Relaxed point defects in Ag6BaF12 (R-3m)

Each is one defect in a periodic cell, named by the atoms that it adds and removes. Nearby atoms may have rearranged, and its site needn't be the most stable one. Unless it was free, the lattice is the bulk crystal's, which may come from another functional.

One Ba vacancy (Ag24Ba3F48, charge -1, atomic moments summing to 1 μB), loosely relaxed in r2SCAN:
75
Lattice="-5.5931 -9.6876 0 5.5931 -9.6876 0 0 -6.4584 10.2246" pbc="T T T"
F -1.439 -16.85 0.01
F 1.445 -16.849 0.018
F -1.384 -5.636 0.039
F 1.388 -5.636 0.035
Ag 0.002 -15.35 0.097
Ag -2.106 -11.717 0.103
Ag 2.109 -11.718 0.106
F 0.001 -8.063 0.087
Ag -2.109 -14.127 2.48
Ag 2.108 -14.128 2.482
Ag -0.001 -10.477 2.466
F -1.396 -8.867 2.52
F 1.395 -8.867 2.519
Ag -3.541 -8.515 2.517
Ag 3.542 -8.515 2.517
F -2.739 -6.49 2.51
F 2.74 -6.489 2.505
F -1.349 -4.072 2.5
F 1.351 -4.07 2.496
F 0.001 -17.722 2.622
F -0.001 -14.492 2.628
F -1.372 -12.096 2.604
F 1.371 -12.094 2.605
F -4.186 -10.523 2.608
F 4.188 -10.525 2.609
Ba 0 -6.473 2.591
Ag 0.001 -2.389 2.55
Ag 0 -16.95 5.028
Ag -3.502 -10.883 5.04
Ag 3.501 -10.881 5.041
F -1.365 -7.28 5.005
F 1.366 -7.281 5.006
F 0.001 -4.886 4.981
F -1.365 -15.302 5.104
F 1.363 -15.301 5.104
F -2.733 -12.92 5.114
Ba -0.002 -12.919 5.113
F 2.731 -12.917 5.113
F -1.365 -10.535 5.119
F 1.364 -10.534 5.119
F -0.001 -20.95 5.244
F -1.366 -18.557 5.217
F 1.365 -18.558 5.219
Ag -3.502 -14.956 5.184
Ag 3.502 -14.955 5.183
Ag -0.001 -8.887 5.197
Ba 0 -19.364 7.633
F -4.189 -15.314 7.616
F 4.184 -15.314 7.613
F -1.372 -13.745 7.62
F 1.371 -13.744 7.62
F -0.001 -11.346 7.596
F -0.001 -8.115 7.603
Ag -0.003 -23.448 7.672
F -1.351 -21.765 7.723
F 1.349 -21.765 7.73
F -2.74 -19.346 7.717
F 2.739 -19.346 7.719
Ag -3.543 -17.322 7.709
Ag 3.54 -17.322 7.706
F -1.396 -16.969 7.702
F 1.395 -16.969 7.7
Ag -2.109 -11.71 7.744
Ag 2.108 -11.71 7.744
Ag 0 -15.361 7.756
F 0.002 -17.778 10.135
Ag -2.106 -14.123 10.119
Ag 2.11 -14.124 10.119
Ag 0.002 -10.49 10.127
F -1.383 -20.205 10.187
F 1.39 -20.206 10.19
F 2.666 -16.151 10.22
F -2.663 -16.149 10.222
F -1.442 -8.991 10.214
F 1.443 -8.989 10.208

One Ag vacancy (Ag23Ba4F48, charge -1, atomic moments summing to 2 μB), relaxed in r2SCAN:
75
Lattice="-5.5931 -9.6876 0 5.5931 -9.6876 0 0 -6.4584 10.2246" pbc="T T T"
F -1.342 -17.01 0.012
F 1.373 -13.738 -0.001
Ag -2.054 -11.742 0.004
Ba -5.55 -9.713 0.041
F 2.89 -9.704 0.015
F -4.219 -7.318 0
F -1.346 -2.39 0.027
Ag 0.011 -15.348 0.082
Ag 2.102 -11.732 0.066
F -0.004 -8.034 0.084
F -1.374 -5.636 0.101
F 1.365 -5.641 0.063
F -4.249 -10.498 2.433
F -0.009 -17.786 2.493
Ag -2.129 -14.091 2.461
Ag 2.075 -14.11 2.503
Ag -0.03 -10.474 2.465
F 4.208 -10.501 2.524
F -1.385 -8.835 2.524
F 1.332 -8.833 2.542
F 2.698 -6.434 2.534
F 1.338 -4.068 2.538
F 4.209 -13.723 2.63
F -1.377 -12.094 2.589
Ag 3.471 -8.47 2.604
F -2.78 -6.473 2.603
Ba -0.045 -6.44 2.575
F -0.036 -14.494 2.664
F 1.349 -12.077 2.65
Ag -3.511 -8.537 2.768
Ag 0.021 -2.401 2.754
Ag -0.073 -16.888 4.956
F -1.468 -15.351 5.032
Ag 3.4 -10.873 4.985
F 1.297 -7.215 5.023
F -0.037 -4.82 5.04
F -1.525 -18.501 5.104
Ba -0.107 -12.86 5.081
F 1.381 -10.423 5.062
F -1.433 -7.242 5.064
F -0.214 -21.052 5.162
F 1.356 -18.342 5.164
F 1.29 -15.261 5.151
Ag -3.542 -14.902 5.19
Ag 3.429 -14.904 5.227
F -2.759 -12.983 5.241
F 2.684 -12.859 5.168
F -1.331 -10.519 5.239
Ag -0.071 -8.869 5.207
Ba 0.18 -19.467 7.319
Ag 0.052 -23.435 7.585
F -2.634 -19.421 7.61
Ag -3.422 -17.386 7.554
Ag 3.555 -17.369 7.582
F -1.276 -17.042 7.576
F -1.307 -13.766 7.587
Ag -2.049 -11.738 7.589
F 0.062 -11.371 7.592
F -1.307 -21.8 7.736
F 1.435 -17.004 7.75
F -4.172 -15.365 7.7
F 4.269 -15.348 7.701
F 1.435 -13.772 7.679
F 0.064 -8.059 7.739
F 2.823 -19.395 7.784
Ag 0.055 -15.38 7.782
F -4.161 -12.139 7.753
Ag 2.156 -11.749 7.792
F -2.809 -16.166 10.141
Ag -0.002 -10.494 10.147
F -1.371 -20.216 10.214
F 0.021 -17.781 10.19
Ag -2.094 -14.11 10.152
Ag 2.105 -14.125 10.173
F 1.411 -8.889 10.156

One F vacancy (Ag24Ba4F47, charge +1), relaxed in r2SCAN:
75
Lattice="-5.5931 -9.6876 0 5.5931 -9.6876 0 0 -6.4584 10.2246" pbc="T T T"
Ag -0.025 -15.317 0.048
Ag 2.053 -11.696 0.036
F -0.045 -8.026 0.133
F 1.323 -5.609 0.137
Ag -2.164 -11.696 0.17
F -2.97 -9.638 0.361
F -4.341 -11.973 0.479
F 0.03 -17.879 2.401
Ag 2.147 -14.151 2.441
F 4.344 -10.499 2.424
F -1.37 -4.123 2.399
Ag -2.049 -14.167 2.485
Ag 0.069 -10.519 2.471
F -2.706 -6.44 2.463
F -2.719 -16.229 2.581
F 0.074 -14.538 2.61
F 1.429 -12.166 2.564
F -1.292 -8.868 2.642
F 1.482 -8.893 2.578
Ag 3.557 -8.54 2.595
Ba 0.032 -6.477 2.592
F -4.146 -13.777 2.698
F -1.368 -12.102 2.655
Ag -3.46 -8.602 2.679
Ag 0.095 -2.433 2.656
F 0.054 -21.008 4.889
F 1.395 -18.571 4.984
Ag 0.017 -16.958 4.999
F 2.758 -12.944 5.042
Ag -3.445 -10.899 4.988
Ag 3.525 -10.916 4.99
F 0.001 -4.884 5.027
F 1.387 -15.339 5.069
F -2.706 -12.924 5.149
Ba 0.017 -12.931 5.131
F -1.355 -7.292 5.072
F 1.384 -7.282 5.076
F -1.324 -18.588 5.159
F -1.348 -15.338 5.156
Ag 3.505 -14.968 5.179
Ag -3.484 -14.947 5.213
F -1.335 -10.535 5.153
F 1.4 -10.54 5.153
Ag 0.025 -8.898 5.22
Ag -0.014 -23.373 7.517
Ag 3.478 -17.349 7.548
F 4.2 -12.041 7.543
F 1.331 -21.717 7.563
F 2.683 -19.37 7.585
Ag -3.514 -17.318 7.601
F 1.33 -16.981 7.594
F 1.36 -13.719 7.605
Ba -0.054 -19.341 7.714
F -1.411 -16.947 7.742
F -4.233 -15.304 7.733
F 4.216 -15.316 7.694
F -1.389 -13.718 7.667
Ag -2.12 -11.705 7.744
F -0.022 -11.318 7.656
F -2.793 -19.34 7.765
Ag -0.018 -15.323 7.77
Ag 2.073 -11.697 7.76
F -0.002 -8.03 7.774
F 1.339 -20.175 10.13
F 4.165 -18.507 10.144
F -0.045 -17.789 10.136
Ba 5.508 -16.084 10.098
Ag 2.035 -14.074 10.14
F 1.326 -23.399 10.161
F -1.408 -20.188 10.168
F 2.772 -16.1 10.206
Ag -2.138 -14.097 10.212
F 4.151 -13.674 10.19
F -1.404 -12.103 10.195
Ag -0.05 -10.458 10.189

One F vacancy (Ag24Ba4F47, charge -1), relaxed in r2SCAN:
75
Lattice="-5.5931 -9.6876 0 5.5931 -9.6876 0 0 -6.4584 10.2246" pbc="T T T"
Ag -0.03 -15.319 0.062
Ag -2.153 -11.691 0.128
Ag 2.053 -11.695 0.056
F -0.059 -8.022 0.133
F 1.325 -5.598 0.133
F -2.966 -9.66 0.322
F -4.31 -11.995 0.382
F 0.108 -17.873 2.395
Ag -2.051 -14.161 2.443
Ag 2.177 -14.175 2.408
Ag 0.07 -10.507 2.436
F 4.372 -10.526 2.43
F -2.688 -6.497 2.441
F -1.316 -4.14 2.424
F 0.074 -14.548 2.597
F 1.453 -12.156 2.575
F -1.366 -12.105 2.628
F 1.429 -8.855 2.566
Ba 0.029 -6.475 2.577
F 2.798 -6.496 2.573
F -4.158 -13.826 2.695
F -1.286 -8.862 2.65
Ag 3.557 -8.512 2.659
Ag -3.422 -8.658 2.763
Ag 0.156 -2.426 2.773
Ag -0.008 -16.938 4.987
Ag -3.477 -10.89 4.969
Ag 3.492 -10.887 4.978
F -0.008 -4.862 5.045
F 0.002 -20.953 5.099
F 1.354 -18.556 5.106
F -1.357 -15.303 5.123
F 1.376 -15.318 5.084
F -2.71 -12.915 5.127
Ba 0.015 -12.922 5.052
F 2.753 -12.921 5.087
F -1.35 -10.542 5.122
F 1.378 -10.537 5.124
F -1.382 -7.279 5.068
F 1.369 -7.271 5.082
F -1.381 -18.55 5.188
Ag -3.492 -14.935 5.2
Ag 3.492 -14.947 5.177
Ag 0.002 -8.893 5.209
Ag -0.002 -23.388 7.549
F -1.384 -21.746 7.607
F 1.351 -21.734 7.573
F 2.704 -19.376 7.581
Ag -3.511 -17.333 7.596
Ag 3.486 -17.348 7.565
F 1.34 -16.985 7.615
F -1.385 -13.729 7.627
F 1.368 -13.734 7.599
F -0.011 -11.327 7.596
F -2.781 -19.358 7.721
Ba -0.032 -19.36 7.679
F -1.4 -16.963 7.712
F -4.222 -15.322 7.739
F 4.219 -15.32 7.729
Ag -2.107 -11.712 7.724
Ag -0.014 -15.332 7.763
Ag 2.079 -11.714 7.758
F 0.001 -8.041 7.789
F 1.322 -23.419 10.093
F -1.42 -20.171 10.13
F 1.342 -20.17 10.094
F 4.168 -18.507 10.125
F -0.048 -17.769 10.101
F 2.786 -16.115 10.208
Ba 5.506 -16.095 10.188
Ag -2.153 -14.099 10.199
Ag 2.041 -14.081 10.163
F 4.168 -13.711 10.218
F -1.421 -12.076 10.175
Ag -0.047 -10.444 10.199

One interstitial Ba atom (Ag24Ba5F48, charge +2), loosely relaxed in r2SCAN:
77
Lattice="-5.5931 -9.6876 0 5.5931 -9.6876 0 0 -6.4584 10.2246" pbc="T T T"
F 1.233 -13.811 0.042
F -0.041 -8.093 0.011
Ag 2.065 -7.722 0.011
F -1.433 -5.684 0.025
F 1.317 -5.677 0.015
Ag -0.088 -15.444 0.113
Ag 2.022 -11.793 0.065
Ba -0.009 -0.103 0.123
Ag -2.155 -11.798 0.163
F 1.348 -2.508 0.213
Ag 0.016 -10.51 2.337
Ag -2.053 -14.151 2.443
Ag 2.123 -14.134 2.375
F -1.338 -8.87 2.428
Ba 0.068 -6.457 2.362
F 2.806 -6.486 2.445
F 4.29 -10.537 2.54
F 1.424 -8.872 2.499
F -2.708 -6.473 2.536
F -1.319 -4.089 2.542
F 0.068 -17.805 2.56
F 0.029 -14.526 2.621
F -4.156 -13.796 2.592
F -1.362 -12.127 2.615
F 1.385 -12.114 2.573
F -4.148 -10.514 2.563
Ag -3.445 -8.5 2.627
Ag 3.564 -8.507 2.673
Ag 0.079 -2.463 2.679
F -1.042 -7.23 4.688
Ag 3.696 -14.892 4.821
Ag 0.34 -8.895 4.85
Ba 0.036 -12.908 4.958
Ag -3.438 -10.952 4.974
Ag 3.596 -10.951 5.021
F 1.677 -7.255 4.962
F 0.22 -4.853 5.01
Ag 0.082 -16.989 5.067
F -1.273 -15.324 5.085
Ag -3.34 -14.954 5.106
F -2.662 -12.953 5.135
F 2.784 -12.933 5.1
F 0.052 -21.033 5.185
F -1.266 -18.656 5.159
F 1.526 -15.372 5.247
F 1.494 -10.629 5.213
F -1.35 -10.278 5.167
F 1.51 -18.583 5.288
Ba -2.005 -8.12 6.963
F -1.383 -17.046 7.431
F 0.989 -13.424 7.441
Ag 0.093 -23.485 7.53
Ag 2.77 -14.572 7.518
F 1.313 -21.817 7.554
Ag -3.375 -17.3 7.616
F -4.015 -15.36 7.584
F -1.512 -13.787 7.63
Ba -0.097 -19.484 7.74
F -2.781 -19.273 7.74
F 4.051 -12.216 7.67
F -0.257 -11.174 7.682
F 1.272 -17.035 7.768
Ag -0.115 -15.365 7.832
Ag -2.218 -11.88 7.805
Ag 1.919 -11.498 7.809
F 4.559 -15.598 7.929
F 0.335 -8.165 8.002
F 2.541 -19.704 8.076
F -0.09 -17.86 10.138
Ag -0.067 -10.516 10.149
F -1.428 -8.891 10.097
F 1.323 -23.502 10.165
F -1.463 -20.286 10.174
F -2.866 -16.228 10.152
F 2.816 -16.235 10.185
Ag -2.152 -14.178 10.162
F 4.205 -13.882 10.223

One interstitial Ba atom (Ag24Ba5F48, charge +1, atomic moments summing to 1 μB), loosely relaxed in r2SCAN:
77
Lattice="-5.5931 -9.6876 0 5.5931 -9.6876 0 0 -6.4584 10.2246" pbc="T T T"
F -0.043 -8.089 0.037
Ag 2.063 -7.722 0.017
F -1.432 -5.688 0.031
F 1.314 -5.678 0.024
Ag -0.081 -15.447 0.103
F 1.236 -13.813 0.059
Ag 2.02 -11.79 0.068
Ba -0.004 -0.102 0.099
Ag -2.155 -11.801 0.153
F 1.346 -2.504 0.226
Ag 0.011 -10.511 2.347
Ag 2.123 -14.128 2.394
F -1.342 -8.868 2.424
Ba 0.068 -6.456 2.383
F 2.809 -6.489 2.42
F 0.069 -17.806 2.55
Ag -2.05 -14.152 2.454
F 4.295 -10.54 2.532
F 1.423 -8.873 2.492
F -2.709 -6.472 2.53
F -1.316 -4.087 2.538
F 0.028 -14.523 2.635
F -4.152 -13.797 2.576
F -1.364 -12.128 2.624
F 1.382 -12.11 2.59
F -4.146 -10.512 2.558
Ag -3.445 -8.499 2.626
Ag 3.565 -8.51 2.682
Ag 0.084 -2.462 2.682
F -1.053 -7.237 4.675
Ag 3.679 -14.897 4.833
Ag 0.343 -8.905 4.847
F 1.69 -7.265 4.939
Ba 0.019 -12.909 4.997
Ag -3.438 -10.954 4.981
Ag 3.586 -10.959 5.019
F 0.213 -4.848 4.977
Ag 0.081 -16.984 5.075
F -1.27 -15.318 5.065
Ag -3.338 -14.953 5.123
F -2.669 -12.949 5.116
F 2.765 -12.941 5.098
F 0.051 -21.046 5.184
F -1.272 -18.656 5.159
F 1.517 -15.363 5.248
F 1.484 -10.65 5.209
F -1.349 -10.295 5.153
F 1.523 -18.578 5.287
Ba -1.98 -8.137 6.941
F -1.368 -17.052 7.447
F 0.992 -13.408 7.446
Ag 0.041 -23.469 7.469
Ag 2.774 -14.551 7.529
F 1.305 -21.816 7.575
Ag -3.383 -17.303 7.59
F -4.005 -15.331 7.571
F -1.524 -13.806 7.606
Ba -0.097 -19.474 7.715
F 4.049 -12.182 7.664
F -0.252 -11.12 7.663
F -2.755 -19.266 7.752
F 1.312 -17.085 7.779
Ag -0.068 -15.385 7.844
Ag -2.218 -11.87 7.81
Ag 1.93 -11.481 7.818
F 4.531 -15.629 7.937
F 0.32 -8.187 8.03
F 2.519 -19.685 8.094
F -0.088 -17.861 10.146
Ag -2.147 -14.178 10.133
Ag -0.067 -10.517 10.137
F -1.431 -8.89 10.124
F -1.459 -20.295 10.178
F -2.867 -16.223 10.159
F 2.822 -16.23 10.208
F 4.211 -13.882 10.213
F -4.266 -13.818 10.178

One interstitial Ag atom (Ag25Ba4F48, charge +1), loosely relaxed in r2SCAN:
77
Lattice="-5.5931 -9.6876 0 5.5931 -9.6876 0 0 -6.4584 10.2246" pbc="T T T"
Ag 0 -15.315 0.043
F -1.372 -5.64 0.048
F 1.371 -5.639 0.046
Ba 0.001 -19.318 0.09
F -0.002 -8.038 0.063
Ag -0.001 -4.025 0.07
Ag 0 -10.475 2.322
Ag -2.103 -14.101 2.355
Ag 2.104 -14.102 2.353
F 0.002 -17.753 2.479
F -0.001 -14.491 2.517
F -1.37 -12.093 2.484
F 1.371 -12.092 2.485
F -4.218 -10.462 2.509
F 4.223 -10.462 2.511
F -1.364 -8.829 2.517
F 1.364 -8.828 2.513
F -2.731 -6.432 2.498
Ba 0.002 -6.426 2.507
F 2.734 -6.428 2.5
F -1.364 -4.028 2.504
F 1.369 -4.027 2.499
Ag -3.489 -8.452 2.638
Ag 3.492 -8.451 2.641
Ag 0.002 -2.385 2.676
Ba 0.003 -12.922 4.887
Ag 0 -8.827 4.923
Ag 0.003 -16.921 4.957
F -1.372 -15.288 5.043
F 1.379 -15.289 5.043
Ag -3.485 -10.847 5.017
Ag 3.486 -10.843 5.021
F -1.349 -10.502 5.023
F 1.348 -10.499 5.03
F -1.373 -7.213 4.957
F 1.373 -7.215 4.96
F 0.003 -4.816 4.965
F -1.378 -18.514 5.138
F 1.383 -18.516 5.139
Ag -3.494 -14.895 5.09
Ag 3.5 -14.89 5.091
F -2.72 -12.881 5.115
F 2.724 -12.877 5.122
F 0.001 -20.905 5.181
F 0 -11.774 7.344
Ag 0.001 -23.352 7.522
Ag -3.419 -17.178 7.465
Ag 3.428 -17.185 7.464
F -1.3 -21.765 7.617
F 1.306 -21.768 7.621
Ba 0.004 -19.361 7.613
F -1.301 -16.959 7.608
F 1.311 -16.956 7.613
F -4.173 -15.135 7.596
F 4.177 -15.137 7.595
F -2.763 -9.681 7.597
Ag 0.02 -9.683 7.597
F 2.773 -9.678 7.598
Ag 0.002 -15.376 7.722
F -1.422 -13.911 7.665
F 1.424 -13.911 7.668
Ag -2.168 -11.863 7.759
Ag 2.174 -11.864 7.771
F 0.004 -7.595 7.857
F -1.38 -20.178 10.078
F 1.38 -20.177 10.079
F 0.001 -17.783 10.052
F -2.863 -16.127 10.138
F 2.867 -16.129 10.138
F -1.375 -23.407 10.187
F 1.376 -23.407 10.188
Ag -2.104 -18.161 10.205
Ag 2.105 -18.161 10.208
Ag -2.096 -14.111 10.153
Ag 2.095 -14.113 10.155
F -1.351 -8.818 10.176
F 1.353 -8.819 10.174

One interstitial Ag atom (Ag25Ba4F48, charge +3), loosely relaxed in r2SCAN:
77
Lattice="-5.5931 -9.6876 0 5.5931 -9.6876 0 0 -6.4584 10.2246" pbc="T T T"
F -2.864 -9.666 0.041
F 1.347 -5.629 0.048
Ag -0.1 -15.39 0.14
Ag 2.092 -11.819 0.094
Ag -2.118 -11.702 0.132
F -0.056 -8.04 0.054
F -1.387 -5.614 0.079
F 4.24 -12.104 0.153
F 4.157 -7.318 0.155
Ag 2.105 -14.175 2.432
Ag 0.059 -10.522 2.41
F 0.077 -17.799 2.513
Ag -2.078 -14.097 2.472
F -4.197 -10.541 2.492
F 4.244 -10.477 2.512
F 1.444 -8.87 2.494
F -2.75 -6.51 2.515
Ba 0.041 -6.454 2.463
F 1.405 -4.033 2.483
F -2.777 -16.118 2.581
F 1.399 -12.163 2.565
F -1.342 -12.107 2.619
F -1.321 -8.895 2.563
Ag -3.439 -8.549 2.608
F -1.373 -4.092 2.641
Ag -0.008 -2.439 2.608
F 0.002 -14.541 2.679
Ag 3.558 -8.458 2.661
Ag -3.435 -11.027 4.916
F -1.207 -7.245 4.911
Ag 0.118 -17.015 5.004
F -2.685 -13.035 5.042
Ag 3.614 -10.946 5.012
F 1.533 -10.664 5.041
Ag 0.274 -8.954 4.951
F 1.587 -7.296 4.986
F 0.192 -4.887 5.005
F 0.054 -21.041 5.13
F 1.552 -15.411 5.149
Ag -3.361 -15.019 5.141
Ag 3.674 -14.887 5.058
Ba 0.072 -12.972 5.099
F -1.311 -10.504 5.136
F -1.233 -18.652 5.157
F 2.832 -12.927 5.151
F 1.639 -18.593 5.283
F -1.278 -15.379 5.252
Ag -2.032 -8.477 6.539
Ag 0.299 -23.281 7.534
F -4.093 -11.903 7.482
F -0.068 -8.098 7.525
Ag -3.637 -17.432 7.586
F 0.932 -17.038 7.581
F -4.079 -15.38 7.647
F 1.322 -13.807 7.631
F -1.484 -13.549 7.617
F 2.693 -9.738 7.625
F -1.359 -21.864 7.68
F -1.64 -17.049 7.728
Ag 2.655 -15.894 7.689
F 0.049 -11.295 7.662
Ba -0.12 -19.423 7.755
Ag -0.361 -15.303 7.813
F 4.479 -15.021 7.841
Ag 2.118 -11.785 7.775
Ag -2.037 -11.567 7.831
F 2.72 -19.288 8.096
F 1.319 -23.409 10.111
F 2.792 -16.193 10.064
F 1.37 -8.848 10.132
F 1.282 -20.305 10.208
F -1.455 -20.216 10.19
F -0.013 -17.852 10.188
Ba 5.563 -16.165 10.214
Ag -2.151 -14.085 10.172
Ag 2.044 -14.118 10.205
Ag 0.001 -10.475 10.164

One interstitial Ag atom (Ag25Ba4F48, charge +2, atomic moments summing to 1 μB), loosely relaxed in r2SCAN:
77
Lattice="-5.5931 -9.6876 0 5.5931 -9.6876 0 0 -6.4584 10.2246" pbc="T T T"
F -2.878 -9.669 0.037
Ba 5.559 -9.709 0.004
F -0.057 -8.031 0.05
F 1.349 -5.625 0.036
Ag -0.1 -15.388 0.144
F 4.237 -12.101 0.144
Ag 2.088 -11.817 0.097
Ag -2.122 -11.702 0.139
F -1.388 -5.609 0.071
F 4.163 -7.335 0.16
Ag 2.103 -14.178 2.438
Ag 0.058 -10.523 2.406
F 0.076 -17.806 2.523
Ag -2.079 -14.098 2.471
F -4.199 -10.547 2.491
F 4.242 -10.485 2.517
F 1.435 -8.862 2.494
F -2.719 -6.51 2.516
Ba 0.044 -6.453 2.461
F 1.394 -4.041 2.48
F -2.809 -16.119 2.575
F 1.398 -12.161 2.58
F -1.342 -12.104 2.622
F -1.306 -8.883 2.56
Ag -3.435 -8.552 2.598
F -1.363 -4.1 2.647
Ag -0.007 -2.442 2.618
F -0.001 -14.538 2.677
Ag 3.558 -8.457 2.665
Ag -3.429 -11.022 4.9
F -1.18 -7.25 4.89
Ag 0.126 -17.009 4.994
F -2.675 -13.035 5.047
Ag 3.611 -10.951 5.006
Ag 0.276 -8.959 4.954
F 1.598 -7.306 4.99
F 0.199 -4.891 5.007
F 1.527 -15.401 5.143
Ag -3.349 -15.021 5.135
Ag 3.671 -14.893 5.061
Ba 0.071 -12.966 5.078
F 1.53 -10.663 5.057
F 0.05 -21.051 5.156
F -1.242 -18.635 5.185
F -1.264 -15.389 5.246
F 2.827 -12.927 5.169
F -1.3 -10.501 5.152
F 1.633 -18.577 5.275
Ag -2.035 -8.453 6.53
Ag 0.31 -23.283 7.534
F -4.097 -11.889 7.488
F -0.083 -8.085 7.549
Ag -3.638 -17.436 7.589
F 0.931 -17.045 7.569
F -4.075 -15.38 7.645
F 1.309 -13.807 7.62
F -1.497 -13.559 7.605
F 0.049 -11.295 7.648
F 2.702 -9.745 7.628
F -1.356 -21.865 7.684
F -1.635 -17.05 7.729
Ag 2.65 -15.881 7.683
Ba -0.123 -19.427 7.763
Ag -0.354 -15.309 7.821
Ag 2.121 -11.792 7.775
Ag -2.038 -11.566 7.825
F 4.493 -15.034 7.859
F 2.714 -19.289 8.075
F 1.31 -23.424 10.109
F 2.797 -16.202 10.071
F 1.359 -8.842 10.121
F 1.285 -20.293 10.205
F -1.452 -20.211 10.185
F -0.013 -17.846 10.173
Ag -2.155 -14.084 10.177
Ag 2.045 -14.12 10.208
Ag -0.001 -10.473 10.16

One interstitial F atom (Ag24Ba4F49, charge +1), loosely relaxed in r2SCAN:
77
Lattice="-5.5931 -9.6876 0 5.5931 -9.6876 0 0 -6.4584 10.2246" pbc="T T T"
F -1.404 -13.718 0.07
Ag -2.174 -11.72 0.065
F 1.396 -5.59 0.054
Ag 0.032 -15.286 0.192
F -4.274 -12.049 0.188
Ag 2.019 -11.589 0.204
F 2.886 -9.573 0.209
Ba 0.091 -19.267 0.284
F -1.344 -16.889 0.282
F -1.549 -9.098 1.769
Ag 2.112 -13.953 2.443
Ag -0.098 -10.444 2.351
Ba -0.067 -6.397 2.42
F -1.342 -3.912 2.356
Ag -2.101 -14.117 2.51
F 0.03 -17.76 2.605
F 2.8 -15.98 2.559
F -4.211 -13.696 2.627
F -1.409 -12.079 2.564
F 4.256 -10.49 2.57
F 1.271 -8.834 2.565
F 2.671 -6.436 2.648
F 0.021 -14.428 2.69
F 1.325 -11.932 2.713
F -4.163 -10.464 2.69
Ag 3.454 -8.468 2.71
Ag 0.051 -2.383 2.697
Ag -3.399 -8.363 2.969
F -1.42 -7.987 4.047
F 2.804 -12.878 4.879
F -1.411 -15.33 5.024
Ag 3.513 -10.845 5.043
F 1.269 -7.338 5.019
F -0.134 -4.924 4.957
Ag -0.026 -16.934 5.063
Ag -3.562 -14.99 5.088
F -2.773 -12.939 5.094
Ba -0.011 -12.922 5.102
Ag -3.481 -10.908 5.096
F -1.362 -10.536 5.096
Ag 0.018 -8.975 5.105
F 0.006 -20.981 5.235
F -1.401 -18.537 5.206
F 1.336 -15.281 5.21
F 1.333 -18.568 5.3
Ag 3.399 -14.824 5.315
F 1.421 -10.499 5.417
F 3.637 -16.615 6.17
Ag -3.323 -17.291 7.503
F -1.231 -16.945 7.527
F -4.059 -15.268 7.487
F -1.194 -13.802 7.548
F -4.171 -12.132 7.532
F 1.576 -13.732 7.592
F 0.054 -11.373 7.623
Ag 0.13 -23.425 7.687
Ba 0.097 -19.376 7.727
Ag -2.026 -11.842 7.741
F -2.77 -9.845 7.652
F 0.273 -8.102 7.691
F -1.312 -21.884 7.825
F -2.651 -19.331 7.792
Ag 0.209 -15.379 7.772
Ag 2.176 -11.675 7.791
Ag 3.752 -17.509 7.987
F 1.537 -17.028 7.985
F 4.506 -15.294 8.194
F -2.925 -16.202 9.813
Ag -2.042 -14.19 10.045
F -1.388 -8.71 9.953
F -0.127 -17.772 10.123
F -4.163 -13.684 10.143
Ag -0.031 -10.447 10.07
F 1.346 -20.109 10.178
F 0.11 -14.455 10.153
Ag 2.173 -14.029 10.185
F -1.367 -12.127 10.202

One interstitial F atom (Ag24Ba4F49, charge -1), relaxed in r2SCAN:
77
Lattice="-5.5931 -9.6876 0 5.5931 -9.6876 0 0 -6.4584 10.2246" pbc="T T T"
F 1.417 -13.763 0.048
Ag -2.061 -11.767 0.038
Ba -5.536 -9.704 0.04
Ag 0.075 -15.388 0.149
F -4.186 -12.116 0.062
Ag 2.127 -11.731 0.15
Ag 0.036 -4.06 0.051
F -1.327 -2.4 0.14
F -1.323 -5.692 0.157
F 1.444 -5.659 0.169
F -1.189 -8.733 1.828
F 0.034 -17.72 2.384
Ag -0.046 -10.433 2.386
Ag -2.125 -14.094 2.494
Ag 2.077 -14.14 2.522
F -1.401 -12.08 2.524
F -4.34 -10.494 2.467
F 1.399 -8.882 2.521
F 4.167 -10.505 2.554
Ba 0.011 -6.504 2.604
F 2.765 -6.438 2.589
F -1.365 -4.14 2.627
F 1.362 -4.046 2.585
F -0.042 -14.496 2.657
F 1.291 -12.06 2.696
Ag -3.499 -8.543 2.738
Ag 3.516 -8.461 2.66
F -2.708 -6.53 2.708
Ag -0.065 -2.447 2.688
F -2.07 -9.718 3.856
Ag -0.07 -16.98 5.029
F -2.705 -12.894 5.015
Ag -3.496 -10.882 4.985
F 1.296 -7.364 5.006
F 1.357 -15.384 5.141
F -1.369 -15.285 5.067
F 2.764 -12.995 5.108
Ba 0.013 -12.924 5.101
Ag 3.523 -10.973 5.062
F -0.046 -4.93 5.054
F -1.425 -18.615 5.166
Ag -3.519 -14.971 5.184
Ag 3.467 -15.028 5.22
F 1.408 -10.543 5.185
F -1.399 -7.355 5.192
F 0.039 -21.082 5.345
F 1.255 -18.617 5.26
Ag -0.033 -8.989 5.322
F -1.171 -10.69 5.882
F 1.452 -13.762 7.546
F -1.312 -13.735 7.545
Ag 0.077 -23.413 7.561
Ag -3.456 -17.373 7.563
F -1.316 -17.019 7.563
F -1.303 -21.792 7.714
Ba 0.06 -19.405 7.687
Ag 3.542 -17.35 7.68
F 1.417 -16.997 7.677
Ag 0.048 -15.363 7.661
F -4.166 -15.344 7.658
F 4.283 -15.329 7.732
F -4.133 -12.095 7.718
F -2.681 -19.402 7.764
Ag 2.184 -11.766 7.836
F 0.043 -8.041 7.842
F 2.75 -19.351 7.921
Ag -2.002 -11.708 7.878
F 0.132 -11.395 7.957
F -2.849 -16.224 10.015
F 0.13 -14.484 9.986
F 0.03 -17.837 10.101
Ag -2.007 -14.181 10.051
Ag 2.18 -14.112 10.106
F -1.305 -23.465 10.223
F -1.317 -20.246 10.211
F 2.909 -16.16 10.19
F -4.138 -13.789 10.222
